Relaxed structures from a DFT study of CH3CHCH adsorbed on Al/Ni-terminated NiAl(110)

They can include metastable forms and reference structures, such as a clean host or a free molecule. Learned potentials proposed many of the starting structures, and made any amorphous part.

A slab (Al32C3H5Ni32), relaxed in rev-vdW-DF2 with the first 32 atoms held:
72
Lattice="9.9787 0 0 -3.3262 9.408 0 0 0 22.5" pbc="T T F"
Ni 0 0 6
Al 2.495 0 6
Ni 4.989 0 6
Al 7.484 0 6
Al -0.832 2.352 6
Ni 1.663 2.352 6
Al 4.158 2.352 6
Ni 6.652 2.352 6
Ni -1.663 4.704 6
Al 0.832 4.704 6
Ni 3.326 4.704 6
Al 5.821 4.704 6
Al -2.495 7.056 6
Ni 0 7.056 6
Al 2.495 7.056 6
Ni 4.989 7.056 6
Al 0.832 1.176 8.037
Ni 3.326 1.176 8.037
Al 5.821 1.176 8.037
Ni 8.316 1.176 8.037
Ni 0 3.528 8.037
Al 2.495 3.528 8.037
Ni 4.989 3.528 8.037
Al 7.484 3.528 8.037
Al -0.832 5.88 8.037
Ni 1.663 5.88 8.037
Al 4.158 5.88 8.037
Ni 6.653 5.88 8.037
Ni -1.663 8.232 8.037
Al 0.832 8.232 8.037
Ni 3.326 8.232 8.037
Al 5.821 8.232 8.037
Al 9.136 2.348 10.031
Ni 6.633 2.36 10.033
Ni 8.312 4.702 10.027
Ni -0.004 7.059 10.021
Al 2.495 7.067 10.032
Ni 4.989 7.065 10.017
Al 4.16 9.406 10.042
Ni 6.65 9.401 10.013
Al 2.498 0.02 10.091
Ni 4.965 0.023 10.055
Ni 1.676 2.378 10.074
Al 4.139 2.358 10.087
Al 0.817 4.715 10.052
Ni 3.308 4.682 10.082
Al 5.808 4.702 10.078
Al 7.483 7.054 10.052
Ni 8.328 1.173 11.971
Ni -0.04 3.508 11.954
Ni 5.061 3.517 12.049
Ni 1.663 5.931 11.953
Ni 6.663 5.901 11.986
Ni -1.684 8.21 11.98
Ni 3.331 8.223 11.97
Ni 3.396 1.1 12.144
Al 5.898 1.133 12.08
Al 0.804 1.156 12.081
Al 4.167 5.915 12.116
Al 0.827 8.201 12.147
Al 7.501 3.537 12.155
Al 2.374 3.632 12.226
Al -0.828 5.875 12.163
Al 5.818 8.233 12.167
C 3.576 2.701 13.499
H 4.601 3.097 13.805
C 3.247 1.56 14.253
H 2.185 1.357 14.439
H 5.23 1.066 14.995
C 4.169 0.915 15.251
H 0.661 9.241 15.331
H 3.994 1.347 16.252

A slab (Al32C3H5Ni32), relaxed in rev-vdW-DF2 with the first 32 atoms held:
72
Lattice="9.9787 0 0 -3.3262 9.408 0 0 0 22.5" pbc="T T F"
Ni 0 0 6
Al 2.495 0 6
Ni 4.989 0 6
Al 7.484 0 6
Al -0.832 2.352 6
Ni 1.663 2.352 6
Al 4.158 2.352 6
Ni 6.652 2.352 6
Ni -1.663 4.704 6
Al 0.832 4.704 6
Ni 3.326 4.704 6
Al 5.821 4.704 6
Al -2.495 7.056 6
Ni 0 7.056 6
Al 2.495 7.056 6
Ni 4.989 7.056 6
Al 0.832 1.176 8.037
Ni 3.326 1.176 8.037
Al 5.821 1.176 8.037
Ni 8.316 1.176 8.037
Ni 0 3.528 8.037
Al 2.495 3.528 8.037
Ni 4.989 3.528 8.037
Al 7.484 3.528 8.037
Al -0.832 5.88 8.037
Ni 1.663 5.88 8.037
Al 4.158 5.88 8.037
Ni 6.653 5.88 8.037
Ni -1.663 8.232 8.037
Al 0.832 8.232 8.037
Ni 3.326 8.232 8.037
Al 5.821 8.232 8.037
Ni 9.97 0 10.023
Ni 6.66 2.352 10.034
Ni -1.636 4.695 10.048
Al 0.841 4.703 10.041
Al 5.83 4.705 10.04
Ni 0.006 7.038 10.05
Ni 4.988 7.055 10.021
Al -0.836 9.4 10.04
Ni 1.658 9.403 10.03
Al 4.175 2.342 10.052
Al -0.819 2.365 10.097
Ni 1.676 2.366 10.051
Ni 3.313 4.69 10.063
Al 2.491 7.047 10.075
Al 7.474 7.061 10.051
Al 4.153 9.406 10.056
Ni 3.317 1.148 11.963
Ni 8.294 1.149 11.986
Ni 5.032 3.536 11.965
Ni 1.642 5.886 12.034
Ni 6.621 5.876 11.977
Ni 3.324 8.236 11.986
Ni -1.678 8.256 11.98
Al 0.805 1.177 12.1
Ni 0.039 3.674 12.081
Al -0.933 5.94 12.111
Al 4.171 5.89 12.127
Al 5.815 1.174 12.169
Al 2.593 3.462 12.159
Al 7.502 3.522 12.159
Al 0.825 8.245 12.153
Al 5.811 8.23 12.163
C 1.188 4.332 13.552
H 1.313 5.437 13.81
H 1.644 2.511 14.585
C 1.76 3.603 14.574
C 2.496 4.183 15.738
H 2.6 5.274 15.656
H 3.502 3.74 15.817
H 1.973 3.946 16.68

A slab (Al32C3H5Ni32), relaxed in rev-vdW-DF2 with the first 32 atoms held:
72
Lattice="9.9787 0 0 -3.3262 9.408 0 0 0 22.5" pbc="T T F"
Ni 0 0 6
Al 2.495 0 6
Ni 4.989 0 6
Al 7.484 0 6
Al -0.832 2.352 6
Ni 1.663 2.352 6
Al 4.158 2.352 6
Ni 6.652 2.352 6
Ni -1.663 4.704 6
Al 0.832 4.704 6
Ni 3.326 4.704 6
Al 5.821 4.704 6
Al -2.495 7.056 6
Ni 0 7.056 6
Al 2.495 7.056 6
Ni 4.989 7.056 6
Al 0.832 1.176 8.037
Ni 3.326 1.176 8.037
Al 5.821 1.176 8.037
Ni 8.316 1.176 8.037
Ni 0 3.528 8.037
Al 2.495 3.528 8.037
Ni 4.989 3.528 8.037
Al 7.484 3.528 8.037
Al -0.832 5.88 8.037
Ni 1.663 5.88 8.037
Al 4.158 5.88 8.037
Ni 6.653 5.88 8.037
Ni -1.663 8.232 8.037
Al 0.832 8.232 8.037
Ni 3.326 8.232 8.037
Al 5.821 8.232 8.037
Ni 1.664 2.336 10.018
Al -0.83 2.359 10.036
Ni -1.648 4.726 10.015
Al 0.844 4.702 10.05
Ni 0.012 7.049 10.029
Al -2.489 7.06 10.042
Al 2.498 7.053 10.046
Ni 5 7.063 10.016
Ni -3.323 9.403 10.021
Al -0.845 9.377 10.015
Ni 4.988 0.019 10.078
Ni 6.635 2.329 10.091
Al 4.174 2.357 10.107
Ni 3.36 4.689 10.076
Al 5.826 4.693 10.086
Al 4.155 9.405 10.054
Ni 3.222 1.071 11.907
Ni 8.35 1.176 11.929
Ni -0.009 3.533 11.977
Ni 1.665 5.885 11.976
Ni 6.691 5.935 11.968
Ni -1.67 8.222 11.977
Ni 3.325 8.216 11.974
Al 2.454 3.525 12.101
Ni 4.952 3.604 12.137
Al 7.499 3.555 12.081
Al 4.167 5.928 12.131
Al 0.81 1.175 12.17
Al -0.822 5.884 12.178
Al 0.827 8.212 12.175
Al 5.819 8.244 12.168
Al 5.842 1.107 12.299
C 5.694 2.511 13.726
H 3.605 2.509 14.203
H 6.621 2.875 14.217
C 4.527 3.107 14.233
H 3.637 4.825 15.217
H 5.422 4.84 15.17
C 4.537 4.194 15.273
H 4.552 3.744 16.282

A slab (Al32C3H5Ni32), relaxed in rev-vdW-DF2 with the first 32 atoms held:
72
Lattice="9.9787 0 0 -3.3262 9.408 0 0 0 22.5" pbc="T T F"
Ni 0 0 6
Al 2.495 0 6
Ni 4.989 0 6
Al 7.484 0 6
Al -0.832 2.352 6
Ni 1.663 2.352 6
Al 4.158 2.352 6
Ni 6.652 2.352 6
Ni -1.663 4.704 6
Al 0.832 4.704 6
Ni 3.326 4.704 6
Al 5.821 4.704 6
Al -2.495 7.056 6
Ni 0 7.056 6
Al 2.495 7.056 6
Ni 4.989 7.056 6
Al 0.832 1.176 8.037
Ni 3.326 1.176 8.037
Al 5.821 1.176 8.037
Ni 8.316 1.176 8.037
Ni 0 3.528 8.037
Al 2.495 3.528 8.037
Ni 4.989 3.528 8.037
Al 7.484 3.528 8.037
Al -0.832 5.88 8.037
Ni 1.663 5.88 8.037
Al 4.158 5.88 8.037
Ni 6.653 5.88 8.037
Ni -1.663 8.232 8.037
Al 0.832 8.232 8.037
Ni 3.326 8.232 8.037
Al 5.821 8.232 8.037
Ni 6.663 2.338 10.042
Ni 1.664 2.354 10.022
Al 4.148 2.354 10.044
Ni -1.662 4.704 10.03
Ni 3.327 4.7 10.031
Al 5.822 4.698 10.04
Al -2.477 7.05 10.047
Ni 0.006 7.053 10.033
Ni 4.991 7.061 10.045
Al -0.825 9.407 10.042
Ni 1.686 9.384 10.04
Al 7.492 0.003 10.069
Ni 9.96 0.013 10.064
Al 9.139 2.339 10.1
Al 0.832 4.702 10.052
Al 2.506 7.057 10.09
Ni 3.311 1.166 11.977
Ni 0.023 3.545 11.988
Ni 4.992 3.541 11.969
Ni 1.647 5.846 11.987
Ni 6.65 5.857 11.966
Ni -1.624 8.236 11.971
Al 0.869 1.189 12.135
Al 5.739 1.217 12.057
Al 7.496 3.531 12.136
Al 4.146 5.876 12.139
Al 5.905 8.175 12.082
Ni 3.335 8.31 12.099
Ni 8.357 1.146 12.17
Al 2.504 3.524 12.169
Al -0.833 5.877 12.173
Al 0.845 8.22 12.165
C 4.486 9.046 13.514
H 5.292 8.444 14.025
C 7.704 0.875 14.2
H 6.712 1.346 14.281
H 9.624 0.826 15.198
C 8.63 1.282 15.316
H 8.758 2.374 15.349
H 8.215 0.968 16.29

A slab (Al32C3H5Ni32), relaxed in rev-vdW-DF2 with the first 32 atoms held:
72
Lattice="9.9787 0 0 -3.3262 9.408 0 0 0 22.5" pbc="T T F"
Ni 0 0 6
Al 2.495 0 6
Ni 4.989 0 6
Al 7.484 0 6
Al -0.832 2.352 6
Ni 1.663 2.352 6
Al 4.158 2.352 6
Ni 6.652 2.352 6
Ni -1.663 4.704 6
Al 0.832 4.704 6
Ni 3.326 4.704 6
Al 5.821 4.704 6
Al -2.495 7.056 6
Ni 0 7.056 6
Al 2.495 7.056 6
Ni 4.989 7.056 6
Al 0.832 1.176 8.037
Ni 3.326 1.176 8.037
Al 5.821 1.176 8.037
Ni 8.316 1.176 8.037
Ni 0 3.528 8.037
Al 2.495 3.528 8.037
Ni 4.989 3.528 8.037
Al 7.484 3.528 8.037
Al -0.832 5.88 8.037
Ni 1.663 5.88 8.037
Al 4.158 5.88 8.037
Ni 6.653 5.88 8.037
Ni -1.663 8.232 8.037
Al 0.832 8.232 8.037
Ni 3.326 8.232 8.037
Al 5.821 8.232 8.037
Ni 4.99 0.002 10.03
Al -0.826 2.345 10.041
Ni 1.655 2.337 10.045
Al 4.167 2.354 10.04
Ni -1.644 4.684 10.048
Ni 3.328 4.71 10.022
Al 5.817 4.71 10.05
Al -2.491 7.051 10.044
Ni 0.003 7.051 10.035
Ni 4.991 7.052 10.022
Ni 0.006 0.02 10.072
Al 7.491 0.003 10.072
Ni 6.675 2.35 10.053
Al 0.825 4.688 10.096
Al 2.496 7.059 10.054
Al -0.821 9.396 10.051
Ni 3.349 1.183 11.963
Ni 8.311 1.18 12.03
Ni 4.97 3.529 11.978
Ni 1.687 5.906 11.985
Ni 6.652 5.905 11.977
Ni -1.655 8.205 11.976
Ni 3.323 8.223 11.983
Al 5.809 1.171 12.149
Ni -0.108 3.437 12.08
Al 2.494 3.542 12.089
Al 7.405 3.598 12.111
Al 5.819 8.208 12.127
Al 0.926 1.127 12.175
Al -0.816 5.868 12.157
Al 4.161 5.883 12.166
Al 0.835 8.235 12.171
C -0.426 2.158 13.574
H 8.572 1.557 13.713
H 1.684 3.609 14.607
C 0.211 2.038 14.785
C 1.411 2.775 15.27
H 2.281 2.103 15.375
H -0.225 1.349 15.524
H 1.212 3.191 16.272
